Relaxed structures from a DFT study of Cl on C's site in SiC (P63mc)

They can include metastable forms and reference structures, such as a clean host or a free molecule. Learned potentials proposed many of the starting structures, and made any amorphous part.

A periodic cell (C47ClSi48, charge +3), relaxed in r2SCAN:
96
Lattice="0 0 10.0772 9.2335 5.3309 0 0 10.6619 0" pbc="T T T"
Cl 9.23 15.989 1.836
C 1.556 2.685 1.882
C 4.608 2.661 1.889
C 3.078 5.33 1.873
C 6.128 5.335 1.882
C 1.546 7.971 1.882
C 4.624 7.992 1.889
C 7.676 8.015 1.882
C 3.103 10.668 1.881
C 6.155 10.662 1.874
C 9.232 10.671 1.889
C 7.685 13.302 1.882
Si 3.083 1.781 2.544
Si 4.571 4.429 2.526
Si 1.549 4.486 2.526
Si 3.107 7.076 2.525
Si 6.146 7.11 2.544
Si 4.658 9.761 2.526
Si 7.681 9.815 2.526
Si 6.122 12.407 2.526
Si 9.231 12.43 2.544
Si -0.001 2.138 2.648
Si 7.381 4.262 2.648
Si 1.847 9.595 2.646
C 3.076 1.777 4.425
C 1.538 4.448 4.412
C 4.61 4.44 4.412
C 7.678 4.433 4.443
C 3.081 7.104 4.412
C 6.155 7.106 4.425
C 9.232 7.126 4.442
C 1.553 9.765 4.442
C 4.621 9.771 4.413
C 7.692 9.779 4.412
C 6.15 12.436 4.412
C 9.232 12.44 4.425
Si 4.618 2.667 5.049
Si 3.077 5.331 5.05
Si 9.232 5.331 5.035
Si 4.614 7.997 5.049
Si 6.155 10.662 5.05
Si 9.232 10.66 5.049
Si 1.564 2.687 5.061
Si 6.123 5.341 5.062
Si 1.544 7.964 5.061
Si 7.668 8.018 5.062
Si 3.109 10.673 5.061
Si 7.688 13.295 5.062
C 0 0 6.939
C 1.542 2.68 6.929
C 4.615 2.665 6.929
C 0 5.331 6.929
C 3.078 5.331 6.931
C 6.141 5.326 6.93
C 1.55 7.986 6.929
C 4.617 7.996 6.929
C 7.691 8.01 6.93
C 3.092 10.658 6.929
C 6.156 10.662 6.931
C 7.683 13.317 6.93
Si 1.579 0.911 7.51
Si 7.656 6.242 7.511
Si 0.001 8.839 7.511
Si 6.148 3.549 7.557
Si 0.001 3.563 7.557
Si 3.087 3.56 7.561
Si 1.54 6.209 7.561
Si 4.608 6.224 7.561
Si 3.086 8.881 7.557
Si 6.147 8.891 7.561
Si 7.695 11.54 7.561
Si 4.627 11.555 7.561
C 1.568 0.906 9.425
C 7.668 6.235 9.425
C 0.001 8.854 9.424
C 0.001 3.562 9.452
C 3.079 3.555 9.454
C 6.15 3.551 9.452
C 1.54 6.221 9.454
C 4.618 6.22 9.454
C 3.085 8.883 9.452
C 6.157 8.886 9.455
C 4.618 11.551 9.454
C 7.696 11.551 9.454
Si 0 0 9.597
Si 1.535 2.688 10.059
Si 4.609 2.661 10.074
Si 0 5.34 10.074
Si 3.078 5.331 10.063
Si 6.138 5.317 10.059
Si 1.56 7.989 10.058
Si 4.624 7.992 10.074
Si 7.698 8.018 10.058
Si 3.095 10.649 10.058
Si 6.156 10.662 10.063
Si 7.674 13.32 10.058

A periodic cell (C47ClSi48, charge +1), relaxed in r2SCAN:
96
Lattice="0 0 10.0772 9.2335 5.3309 0 0 10.6619 0" pbc="T T T"
Si 4.614 2.665 0.003
Si 0.007 5.347 0.004
Si 4.635 7.995 0.003
C 1.579 2.695 1.871
C 4.618 2.665 1.885
C 0.007 5.341 1.885
C 3.085 5.334 1.883
C 6.125 5.345 1.874
C 1.547 7.948 1.865
C 4.631 7.995 1.884
C 7.661 8.027 1.867
Cl 0.018 10.671 1.873
C 3.126 10.686 1.868
C 6.162 10.665 1.883
C 7.692 13.294 1.875
Si 3.089 1.783 2.513
Si 4.593 4.429 2.52
Si 1.545 4.475 2.524
Si 0.006 7.103 2.514
Si 3.104 7.095 2.521
Si 6.155 7.115 2.514
Si 4.645 9.763 2.525
Si 7.696 9.803 2.52
Si 6.131 12.424 2.521
Si 7.347 4.243 2.648
Si 9.232 7.572 2.66
Si 1.966 9.525 2.668
C 0.008 1.802 4.44
C 3.083 1.779 4.409
C 4.616 4.445 4.411
C 7.68 4.434 4.439
C 1.548 4.451 4.415
C 0.007 7.114 4.409
C 3.088 7.102 4.412
C 6.165 7.111 4.408
C 1.566 9.766 4.441
C 4.63 9.777 4.416
C 7.696 9.784 4.411
C 6.158 12.436 4.411
Si 4.625 2.67 5.037
Si 0.006 5.333 5.037
Si 3.085 5.333 5.046
Si 4.622 8 5.037
Si 0.008 10.665 5.014
Si 6.162 10.665 5.046
Si 1.568 2.688 5.055
Si 6.134 5.344 5.053
Si 1.554 7.973 5.054
Si 7.682 8.019 5.053
Si 3.112 10.674 5.057
Si 7.696 13.302 5.053
C 0.002 0.001 6.918
C 1.55 2.678 6.929
C 4.623 2.669 6.924
C 0.005 5.335 6.925
C 3.082 5.332 6.928
C 6.148 5.332 6.927
C 1.553 7.989 6.929
C 4.623 7.998 6.924
C 7.695 8.012 6.928
C 3.095 10.665 6.93
C 6.159 10.665 6.928
C 7.692 13.32 6.927
Si 1.569 0.906 7.519
Si 7.674 6.237 7.517
Si 0.006 8.858 7.517
Si 0.007 3.564 7.56
Si 3.093 3.563 7.562
Si 6.157 3.554 7.56
Si 1.547 6.211 7.561
Si 4.613 6.226 7.56
Si 3.09 8.886 7.56
Si 6.153 8.896 7.561
Si 7.699 11.544 7.561
Si 4.633 11.558 7.562
C 1.569 0.907 9.422
C 3.089 3.562 9.45
C 1.551 6.219 9.448
C 4.621 6.226 9.447
C 7.679 6.239 9.424
C 0.008 8.864 9.423
C 6.161 8.896 9.448
C 4.63 11.557 9.45
C 7.702 11.552 9.449
C 0.009 3.563 9.454
C 6.162 3.558 9.454
C 3.09 8.889 9.454
Si 0.006 0.005 9.677
Si 1.552 2.682 10.066
Si 3.086 5.335 10.075
Si 6.144 5.335 10.065
Si 1.555 7.987 10.065
Si 7.694 8.017 10.065
Si 3.099 10.666 10.066
Si 6.163 10.667 10.075
Si 7.692 13.318 10.065

A periodic cell (C47ClSi48, charge +2, atomic moments summing to 0.3 μB), relaxed in r2SCAN:
96
Lattice="0 0 10.0772 9.2335 5.3309 0 0 10.6619 0" pbc="T T T"
Si 0.002 5.339 0.001
Si 4.627 7.99 0.001
Si 4.611 13.322 0
C 1.566 2.686 1.877
C 0.001 5.336 1.888
C 3.079 5.328 1.879
C 6.125 5.337 1.877
C 1.546 7.955 1.874
C 4.623 7.991 1.888
C 7.665 8.018 1.875
Cl 0.004 10.662 1.858
C 3.113 10.673 1.876
C 6.156 10.66 1.879
C 4.611 13.321 1.887
C 7.688 13.293 1.877
Si 4.581 4.426 2.523
Si 1.545 4.475 2.526
Si 0.001 7.097 2.529
Si 3.102 7.081 2.524
Si 6.147 7.109 2.529
Si 4.65 9.759 2.526
Si 7.686 9.804 2.523
Si 3.085 12.44 2.53
Si 6.125 12.412 2.523
Si 9.229 7.514 2.654
Si 1.894 9.562 2.653
Si 7.358 14.908 2.65
C 0.001 1.794 4.443
C 1.541 4.445 4.415
C 4.611 4.438 4.412
C 0.001 7.107 4.417
C 3.083 7.099 4.413
C 6.157 7.105 4.417
C 1.558 9.762 4.442
C 4.623 9.77 4.415
C 7.692 9.777 4.412
C 3.078 12.437 4.418
C 6.153 12.431 4.412
C 7.677 15.092 4.442
Si 0.001 5.327 5.044
Si 3.079 5.328 5.048
Si 4.616 7.995 5.043
Si 0.002 10.659 5.027
Si 6.157 10.66 5.049
Si 4.621 13.326 5.044
Si 1.563 2.683 5.059
Si 6.127 5.338 5.058
Si 1.547 7.965 5.058
Si 7.672 8.014 5.058
Si 3.108 10.671 5.059
Si 7.69 13.294 5.058
C 1.544 2.677 6.931
C 0.001 5.329 6.928
C 3.078 5.327 6.93
C 6.142 5.326 6.929
C 1.55 7.984 6.929
C 4.618 7.993 6.927
C 7.691 8.008 6.929
C -0.001 10.659 6.93
C 3.092 10.658 6.931
C 6.157 10.66 6.931
C 4.618 13.325 6.928
C 7.687 13.314 6.929
Si 7.663 6.236 7.514
Si 0.002 8.845 7.514
Si 1.573 11.567 7.515
Si 0.002 3.56 7.559
Si 3.089 3.558 7.562
Si 1.542 6.206 7.562
Si 4.608 6.221 7.561
Si 3.087 8.88 7.559
Si 6.148 8.89 7.562
Si 7.695 11.538 7.562
Si 4.629 11.553 7.562
Si 6.152 14.21 7.558
C 7.671 6.234 9.425
C 0.004 8.855 9.424
C 1.568 11.565 9.425
C 0.003 3.558 9.454
C 3.082 3.555 9.453
C 1.543 6.216 9.453
C 4.618 6.219 9.452
C 3.086 8.883 9.454
C 6.157 8.886 9.452
C 7.698 11.549 9.453
C 4.623 11.551 9.453
C 6.155 14.213 9.453
Si 0.002 10.662 9.633
Si 1.542 2.682 10.064
Si 3.081 5.33 10.07
Si 6.14 5.322 10.063
Si 1.556 7.984 10.062
Si 7.694 8.014 10.063
Si 3.096 10.654 10.063
Si 6.159 10.661 10.07
Si 7.681 13.316 10.062

A periodic cell (C47ClSi48, charge +3), relaxed in r2SCAN:
96
Lattice="0 0 10.0772 9.2335 5.3309 0 0 10.6619 0" pbc="T T T"
Si 3.084 5.34 0.001
Si 1.546 7.987 0.001
Si 4.607 7.996 0.001
Si 6.152 10.671 0.001
Si 4.629 13.327 0.001
Si 7.69 13.318 0.001
C 1.56 2.677 1.86
C 4.62 2.668 1.887
C 0 5.327 1.893
C 3.083 5.331 1.887
C 6.158 5.332 1.892
C 1.538 7.992 1.887
C 4.614 7.999 1.886
C 7.674 8.007 1.861
C -0.001 10.638 1.861
C 3.075 10.662 1.893
C 6.152 10.662 1.886
C 7.696 13.323 1.887
Si 0 1.776 2.113
Si 4.616 4.442 2.513
Si 1.544 4.457 2.498
Si 3.077 7.107 2.506
Si 6.138 7.104 2.499
Si 1.548 9.759 2.499
Si 4.615 9.772 2.512
Si 7.687 9.788 2.498
Si 3.094 12.435 2.499
Si 6.154 12.438 2.506
Si 9.232 12.437 2.513
Si 7.683 15.09 2.499
Cl 0.005 1.78 4.402
C 4.623 4.446 4.41
C 1.551 4.467 4.405
C 0 7.1 4.41
C 3.078 7.107 4.4
C 6.129 7.103 4.405
C 1.555 9.751 4.405
C 4.611 9.777 4.409
C 7.685 9.797 4.404
C 3.105 12.436 4.405
C 6.155 12.439 4.4
C 7.678 15.083 4.405
Si 3.112 5.361 5.045
Si 1.55 7.952 5.044
Si 4.574 8.01 5.045
Si 6.124 10.692 5.044
Si 4.661 13.341 5.044
Si 7.685 13.282 5.045
Si 0.002 5.34 5.054
Si 6.148 5.326 5.055
Si 3.087 10.657 5.054
Si 1.861 2.851 5.17
Si 7.373 8.181 5.171
Si 0 10.287 5.172
C 0.002 5.335 6.926
C 3.084 5.335 6.926
C 6.152 5.328 6.927
C 1.542 7.99 6.926
C 4.612 7.998 6.926
C 3.083 10.659 6.926
C 6.152 10.666 6.925
C 4.624 13.329 6.926
C 7.694 13.32 6.926
C 1.549 2.67 6.955
C 7.687 8.001 6.954
C 0.001 10.651 6.955
Si 0.002 3.58 7.562
Si 3.12 3.577 7.588
Si 1.546 6.216 7.567
Si 4.619 6.225 7.567
Si 7.674 6.206 7.562
Si 0.002 8.839 7.588
Si 3.075 8.882 7.567
Si 6.118 8.908 7.587
Si 1.564 11.537 7.562
Si 7.692 11.547 7.567
Si 4.619 11.556 7.567
Si 6.162 14.213 7.567
C 0.003 3.555 9.445
C 7.696 6.219 9.445
C 1.542 11.55 9.445
C 3.098 3.564 9.458
C 1.543 6.215 9.455
C 4.622 6.223 9.455
C 0.002 8.865 9.458
C 3.076 8.886 9.455
C 6.141 8.895 9.457
C 7.696 11.546 9.455
C 4.616 11.555 9.455
C 6.163 14.217 9.455
Si 1.561 2.677 10.025
Si 7.676 8.008 10.025
Si 0.001 10.638 10.025
Si 0.001 5.336 10.074
Si 6.152 5.328 10.074
Si 3.083 10.659 10.074

A periodic cell (C47ClSi48, charge +1), relaxed in r2SCAN:
96
Lattice="0 0 10.0772 9.2335 5.3309 0 0 10.6619 0" pbc="T T T"
C 1.548 2.671 1.862
C 4.614 2.664 1.886
C 3.076 5.329 1.886
C 6.148 5.326 1.878
C 1.533 7.991 1.884
C 4.609 7.995 1.884
C 7.674 8.001 1.86
C 3.071 10.662 1.879
C 6.148 10.659 1.883
C 9.23 10.656 1.879
C 7.69 13.321 1.884
C 9.227 15.973 1.86
Si 9.226 7.104 2.197
Si 4.612 4.439 2.517
Si 7.674 4.431 2.504
Si 1.536 4.454 2.504
Si 3.071 7.107 2.522
Si 6.135 7.096 2.504
Si 1.545 9.761 2.504
Si 4.607 9.773 2.515
Si 7.688 9.785 2.503
Si 3.086 12.431 2.504
Si 6.151 12.433 2.522
Si 9.228 12.431 2.515
C 4.621 4.444 4.41
C 1.548 4.472 4.404
C 3.072 7.11 4.414
C 6.113 7.084 4.394
Cl 9.216 7.099 4.425
C 1.574 9.742 4.392
C 4.594 9.782 4.405
C 7.686 9.82 4.392
C 3.108 12.431 4.403
C 6.153 12.432 4.414
C 9.23 12.416 4.404
C 7.655 15.079 4.395
Si 6.148 5.327 5.045
Si 3.108 5.356 5.044
Si 3.074 10.655 5.045
Si 9.226 10.662 5.045
Si 4.652 13.34 5.044
Si 1.531 7.965 5.052
Si 4.59 8.017 5.056
Si 6.124 10.67 5.053
Si 7.699 13.293 5.055
Si 1.871 2.857 5.171
Si 7.231 8.261 5.22
Si 9.232 15.467 5.219
C 1.545 2.67 6.949
C 3.077 5.333 6.926
C 6.149 5.327 6.925
C 1.544 7.975 6.933
C 4.588 7.99 6.936
C 3.068 10.659 6.925
C 6.139 10.678 6.934
C 9.226 10.656 6.925
C 4.618 13.325 6.926
C 7.675 13.307 6.936
C 7.684 7.992 6.966
C 9.224 15.985 6.966
Si 6.114 8.9 7.543
Si 9.226 14.172 7.544
Si 3.106 3.57 7.564
Si 1.543 6.209 7.564
Si 4.608 6.226 7.561
Si 7.683 6.213 7.558
Si 3.066 8.873 7.564
Si 9.229 8.885 7.551
Si 1.536 11.546 7.551
Si 7.678 11.546 7.564
Si 4.61 11.557 7.564
Si 6.157 14.204 7.561
C 1.533 0.887 9.439
C 3.091 3.561 9.45
C 7.684 6.213 9.445
C 6.133 8.893 9.442
C 9.23 8.88 9.44
C 9.23 14.192 9.442
C 1.535 6.21 9.453
C 4.612 6.22 9.453
C 3.067 8.885 9.456
C 7.69 11.541 9.455
C 4.607 11.551 9.454
C 6.154 14.211 9.453
Si 1.551 2.672 10.029
Si 7.667 8.004 10.025
Si 9.226 15.965 10.025
Si 3.076 5.335 10.075
Si 6.145 5.324 10.067
Si 1.534 7.987 10.073
Si 4.604 7.997 10.073
Si 3.073 10.66 10.068
Si 6.145 10.662 10.073
Si 9.229 10.659 10.068
Si 4.619 13.323 10.076
Si 7.688 13.316 10.073

A periodic cell (C47ClSi48, charge +1, atomic moments summing to 0.7 μB), relaxed in r2SCAN:
96
Lattice="0 0 10.0772 9.2335 5.3309 0 0 10.6619 0" pbc="T T T"
Si 0 1.776 1.888
C 1.589 2.693 1.865
C 0.003 5.327 1.882
C 3.085 5.335 1.883
C 6.159 5.332 1.882
C 1.542 7.99 1.881
C 4.612 7.999 1.881
C 7.647 8.025 1.863
C 0.002 10.606 1.863
C 3.076 10.665 1.882
C 6.153 10.666 1.881
C 4.625 13.329 1.883
C 7.695 13.321 1.882
Si 1.549 4.45 2.5
Si 4.618 4.442 2.508
Si 0.001 7.105 2.507
Si 3.079 7.108 2.508
Si 6.144 7.109 2.499
Si 1.544 9.761 2.499
Si 4.616 9.774 2.507
Si 7.687 9.783 2.499
Si 3.09 12.442 2.5
Si 6.157 12.437 2.508
Si 7.691 15.093 2.499
C 4.622 4.444 4.405
C 1.551 4.471 4.405
C 0.002 7.099 4.403
C 3.079 7.11 4.405
C 6.123 7.094 4.4
Cl 9.223 7.102 4.413
C 1.571 9.747 4.399
C 4.61 9.779 4.402
C 7.69 9.814 4.398
C 3.109 12.434 4.405
C 6.158 12.437 4.405
C 7.669 15.081 4.401
Si 0.001 5.341 5.043
Si 6.149 5.325 5.042
Si 3.11 5.357 5.041
Si 1.546 7.964 5.043
Si 4.59 8.012 5.046
Si 3.088 10.656 5.043
Si 6.132 10.68 5.044
Si 4.655 13.339 5.041
Si 7.695 13.293 5.045
Si 1.843 2.84 5.158
Si 7.34 8.206 5.177
Si 0.005 10.26 5.173
C 1.552 2.672 6.946
C 0.002 5.335 6.916
C 3.084 5.336 6.922
C 6.152 5.327 6.916
C 1.546 7.985 6.925
C 4.605 7.996 6.926
C 3.083 10.659 6.916
C 6.15 10.673 6.926
C 4.625 13.329 6.922
C 7.691 13.316 6.926
C 7.685 8 6.952
C 0 10.649 6.951
Si 0.002 3.571 7.549
Si 1.556 11.542 7.549
Si 3.112 3.572 7.575
Si 1.548 6.216 7.562
Si 4.617 6.227 7.56
Si 7.68 6.21 7.552
Si 0.002 8.846 7.567
Si 3.076 8.88 7.562
Si 6.124 8.904 7.565
Si 7.691 11.549 7.562
Si 4.619 11.557 7.562
Si 6.164 14.21 7.56
C 0.003 3.574 9.422
C 3.087 3.558 9.447
C 4.618 6.222 9.45
C 7.677 6.208 9.423
C 0.004 8.875 9.443
C 6.15 8.891 9.442
C 1.558 11.541 9.422
C 6.16 14.213 9.45
C 1.544 6.219 9.451
C 3.079 8.884 9.452
C 7.696 11.55 9.451
C 4.62 11.553 9.451
Si 0.001 0.009 10.037
Si 1.531 2.66 10.04
Si 7.703 7.992 10.037
Si 0.003 5.335 10.065
Si 3.08 5.332 10.072
Si 6.152 5.327 10.064
Si 1.54 7.995 10.071
Si 4.617 7.998 10.07
Si 3.083 10.661 10.064
Si 6.156 10.662 10.07
Si 4.62 13.327 10.072
Si 7.697 13.325 10.071

A periodic cell (C47ClSi48, charge -1), relaxed in r2SCAN:
96
Lattice="0 0 10.0772 9.2335 5.3309 0 0 10.6619 0" pbc="T T T"
Si 3.073 5.319 0.004
Si 4.621 7.994 0.005
Si 6.161 10.651 0.005
Si 4.614 13.322 0.005
Si 0.001 1.771 1.785
C 1.604 2.698 1.896
C 0.001 5.314 1.887
C 3.085 5.333 1.892
C 6.157 5.334 1.889
C 1.542 7.987 1.888
C 4.608 7.996 1.894
C 7.633 8.029 1.895
C 0.003 10.588 1.883
C 3.078 10.666 1.888
C 6.152 10.665 1.893
C 4.628 13.326 1.895
C 7.696 13.318 1.888
Si 3.087 1.784 2.514
Si 1.552 4.439 2.514
Si 4.618 4.441 2.519
Si 0.001 7.098 2.511
Si 3.072 7.106 2.52
Si 6.145 7.114 2.513
Si 1.539 9.762 2.515
Si 4.615 9.772 2.518
Si 7.681 9.772 2.514
Si 6.164 12.438 2.52
Si 7.697 15.095 2.515
C 4.617 4.441 4.414
C 7.638 4.433 4.392
C 1.553 4.469 4.419
C 0.003 7.066 4.389
C 3.07 7.102 4.418
C 6.128 7.103 4.419
Cl 9.228 7.115 4.425
C 1.601 9.757 4.388
C 4.617 9.774 4.414
C 7.684 9.803 4.42
C 3.107 12.433 4.42
C 6.168 12.438 4.417
Si 0.002 5.339 5.047
Si 6.15 5.321 5.045
Si 3.103 5.355 5.05
Si 4.578 8.004 5.05
Si 3.084 10.649 5.045
Si 6.137 10.689 5.05
Si 4.66 13.335 5.049
Si 1.797 2.813 5.147
Si 1.497 7.992 5.075
Si 7.744 13.324 5.078
Si 7.429 8.153 5.151
Si 0.004 10 5.282
C 1.556 2.675 6.948
C 0.001 5.339 6.919
C 3.085 5.324 6.932
C 6.149 5.321 6.919
C 4.615 7.994 6.931
C 3.083 10.651 6.92
C 6.148 10.659 6.933
C 4.622 13.322 6.932
C 9.23 5.348 6.99
C 1.573 7.963 6.957
C 7.675 8.006 6.95
C 7.662 13.296 6.961
Si 0.001 8.846 7.529
Si 0.002 3.576 7.552
Si 3.106 3.563 7.589
Si 1.554 6.21 7.578
Si 4.616 6.22 7.565
Si 7.682 6.207 7.558
Si 3.081 8.87 7.575
Si 6.127 8.896 7.59
Si 1.551 11.538 7.557
Si 4.616 11.548 7.568
Si 7.685 11.546 7.576
Si 6.159 14.201 7.574
C 0.001 3.587 9.407
C 7.656 6.193 9.415
C 0.005 8.868 9.442
C 1.579 11.525 9.418
C 3.08 3.546 9.457
C 1.54 6.209 9.465
C 4.611 6.217 9.457
C 3.084 8.88 9.465
C 6.157 8.881 9.458
C 4.625 11.547 9.458
C 7.695 11.542 9.464
C 6.154 14.211 9.464
Si 0 0.035 10.056
Si 1.481 2.625 10.073
Si 0 5.325 10.07
Si 6.149 5.326 10.07
Si 1.531 7.997 10.076
Si 7.755 7.955 10.073
Si 3.087 10.657 10.071
Si 7.707 13.329 10.075

A periodic cell (C47ClSi48, atomic moments summing to 0.4 μB), relaxed in r2SCAN:
96
Lattice="0 0 10.0772 9.2335 5.3309 0 0 10.6619 0" pbc="T T T"
Si 4.611 2.661 0
Si 3.072 5.327 0
C 1.582 2.69 1.873
C 3.077 5.332 1.889
C 6.15 5.327 1.883
Si 9.225 7.103 1.927
C 1.537 7.988 1.887
C 4.605 7.996 1.887
C 7.639 8.021 1.87
C 3.069 10.662 1.883
C 6.148 10.664 1.886
C 9.23 10.655 1.883
C 4.618 13.325 1.889
C 7.689 13.317 1.888
C 9.228 15.932 1.87
Si 1.54 4.447 2.51
Si 4.611 4.439 2.518
Si 3.073 7.105 2.522
Si 6.137 7.103 2.51
Si 1.538 9.759 2.51
Si 4.608 9.773 2.515
Si 7.682 9.78 2.51
Si 3.083 12.438 2.51
Si 6.15 12.434 2.522
Si 9.23 12.432 2.515
Si 7.681 15.09 2.51
C 4.616 4.441 4.411
C 1.545 4.471 4.41
C 3.073 7.109 4.418
C 6.112 7.082 4.401
Cl 9.215 7.098 4.429
C 1.577 9.742 4.401
C 4.598 9.781 4.405
C 7.688 9.823 4.399
C 3.106 12.43 4.41
C 6.152 12.432 4.418
C 9.231 12.421 4.406
C 7.654 15.079 4.403
Si 6.144 5.324 5.044
Si 3.103 5.352 5.048
Si 3.079 10.654 5.045
Si 9.227 10.666 5.045
Si 4.646 13.337 5.048
Si 1.531 7.969 5.055
Si 4.596 8.016 5.059
Si 6.128 10.666 5.057
Si 7.699 13.296 5.058
Si 1.835 2.836 5.162
Si 7.263 8.244 5.211
Si 0.001 10.185 5.205
C 3.076 5.332 6.929
C 6.146 5.325 6.922
C 1.544 7.977 6.936
C 4.59 7.99 6.939
C 3.073 10.656 6.923
C 6.141 10.678 6.938
C 9.226 10.66 6.923
C 4.617 13.325 6.929
C 7.677 13.31 6.938
C 1.546 2.67 6.95
C 7.682 7.993 6.968
C 9.225 15.982 6.966
Si 6.118 8.898 7.548
Si 3.1 3.567 7.57
Si 1.542 6.211 7.567
Si 4.607 6.226 7.564
Si 7.681 6.211 7.558
Si 3.069 8.872 7.568
Si 9.23 8.888 7.552
Si 1.54 11.545 7.552
Si 7.679 11.548 7.567
Si 4.612 11.557 7.567
Si 6.157 14.204 7.564
Si 9.226 14.176 7.552
C 7.667 6.203 9.432
C 6.143 8.889 9.441
C 9.229 8.901 9.428
C 1.55 11.538 9.428
C 9.231 14.203 9.443
C 3.078 3.554 9.451
C 1.536 6.215 9.457
C 4.609 6.219 9.456
C 3.071 8.882 9.459
C 4.61 11.549 9.457
C 7.689 11.546 9.459
C 6.151 14.208 9.456
Si 1.52 2.655 10.049
Si 9.225 5.337 10.045
Si 7.696 7.987 10.044
Si 6.144 5.323 10.068
Si 1.531 7.993 10.076
Si 4.612 7.997 10.075
Si 3.074 10.659 10.069
Si 6.148 10.656 10.075
Si 9.229 10.661 10.069
Si 7.692 13.323 10.075

A periodic cell (C47ClSi48, charge +2, atomic moments summing to 0.3 μB), relaxed in r2SCAN:
96
Lattice="0 0 10.0772 9.2335 5.3309 0 0 10.6619 0" pbc="T T T"
C 1.557 2.668 1.858
C 0.005 5.324 1.883
C 3.084 5.326 1.884
C 6.16 5.326 1.881
C 1.542 7.987 1.882
C 4.617 7.993 1.883
C 7.682 8.001 1.857
C 0.004 10.639 1.855
C 3.078 10.659 1.883
C 6.155 10.658 1.883
C 4.622 13.324 1.885
C 7.699 13.32 1.882
Si 0.001 1.771 2.156
Si 4.621 4.438 2.512
Si 1.546 4.452 2.5
Si 0.003 7.101 2.512
Si 3.08 7.102 2.512
Si 6.143 7.097 2.498
Si 1.553 9.756 2.498
Si 4.617 9.769 2.511
Si 7.694 9.785 2.498
Si 3.095 12.429 2.5
Si 6.159 12.434 2.512
Si 7.686 15.089 2.498
C 4.629 4.442 4.408
C 1.556 4.465 4.403
C 0.004 7.089 4.406
C 3.081 7.106 4.406
C 6.125 7.092 4.397
Cl 9.225 7.099 4.418
C 1.571 9.742 4.396
C 4.607 9.777 4.406
C 7.69 9.808 4.396
C 3.112 12.431 4.403
C 6.16 12.432 4.406
C 7.673 15.077 4.397
Si 0.003 5.332 5.046
Si 6.154 5.324 5.046
Si 3.116 5.356 5.042
Si 1.547 7.955 5.044
Si 4.587 8.01 5.047
Si 3.086 10.653 5.047
Si 6.129 10.679 5.046
Si 4.663 13.337 5.042
Si 7.696 13.285 5.045
Si 1.876 2.853 5.17
Si 7.312 8.217 5.189
Si 0.006 10.216 5.187
C 1.555 2.667 6.949
C 0.004 5.326 6.922
C 3.087 5.331 6.923
C 6.157 5.325 6.922
C 1.547 7.978 6.926
C 4.605 7.993 6.928
C 3.082 10.657 6.923
C 6.151 10.669 6.927
C 4.628 13.325 6.924
C 7.692 13.31 6.927
C 7.689 7.996 6.955
C 0.002 10.648 6.954
Si 0.005 3.563 7.552
Si 3.12 3.571 7.575
Si 1.55 6.209 7.562
Si 4.62 6.224 7.561
Si 7.684 6.207 7.554
Si 0.003 8.838 7.564
Si 3.074 8.875 7.562
Si 6.122 8.901 7.564
Si 1.555 11.538 7.553
Si 7.692 11.543 7.562
Si 4.62 11.554 7.563
Si 6.168 14.207 7.56
C 0.005 3.55 9.438
C 7.696 6.214 9.439
C 0.005 8.859 9.446
C 6.142 8.892 9.446
C 1.544 11.546 9.438
C 3.1 3.559 9.452
C 1.545 6.209 9.451
C 4.623 6.219 9.45
C 3.078 8.882 9.452
C 4.618 11.55 9.452
C 7.698 11.542 9.452
C 6.164 14.211 9.45
Si 1.562 2.672 10.023
Si 7.676 8.004 10.021
Si 0.002 10.633 10.019
Si 0.004 5.329 10.068
Si 3.086 5.334 10.074
Si 6.155 5.324 10.066
Si 1.546 7.983 10.072
Si 4.612 7.993 10.074
Si 3.085 10.655 10.068
Si 6.155 10.664 10.074
Si 4.63 13.322 10.075
Si 7.695 13.315 10.073
